Trigonal Ge3In2Te6 from first principles

Ge3In2Te6 was derived from Ge3Bi2Te6 (R-3m; itself a constructed crystal) by replacing Bi by In.

Method
We optimised the atoms and lattice with plane-wave r2SCAN+rVV10 in VASP, keeping the symmetry. We then ran TASK (VASP) and LDA (VASP) on the result. For comparison we relaxed it with rev-vdW-DF2 (Quantum ESPRESSO).

Computing times, on virtual CPUs of a shared Intel Xeon server
Method | k-points | One run
r2SCAN+rVV10 (VASP) | 8×8×8 | not given
rev-vdW-DF2 (Quantum ESPRESSO) | 8×8×8 | 5.6 min on 16 CPUs
LDA (VASP) | 8×8×8 | not given
TASK (VASP) | 8×8×8 | not given
One run is the wall time to compute the 11-atom cell from scratch, at fixed geometry with those k-points, plus any analysis of its bands, orbitals and charges, which differs between methods.

TASK is a meta-GGA for band gaps, whose exchange depends strongly on the kinetic energy density, with LDA correlation. The density of states is a broadened average over interpolated bands, and can be 20% or more from the value at the Fermi level itself.

Structure
The crystal is trigonal (R-3m). Its primitive cell in POSCAR format:
Ge3In2Te6
1.0
0 0 -4.227
-3.6607 0 -2.1135
1.2202 20.4367 2.1135
Ge Te In
3 6 2
Direct
0 0 0
0.2777 0.2777 0.8332
0.7223 0.7223 0.1668
0.0829 0.0829 0.2486
0.9171 0.9171 0.7514
0.1932 0.1932 0.5797
0.8068 0.8068 0.4203
0.361 0.361 0.0831
0.639 0.639 0.9169
0.4491 0.4491 0.3472
0.5509 0.5509 0.6528

Properties
Method | Formation energy (eV/atom) | Volume per atom (Å³) | Density of states within 0.4 eV of E_F (states/eV per atom)
r2SCAN+rVV10 | −0.179 | 28.75 | 0.24
rev-vdW-DF2 | −0.161 | 28.90 | 0.32
TASK | n/a | n/a | 0.18
LDA | n/a | n/a | 0.31

It has no band gap in r2SCAN+rVV10.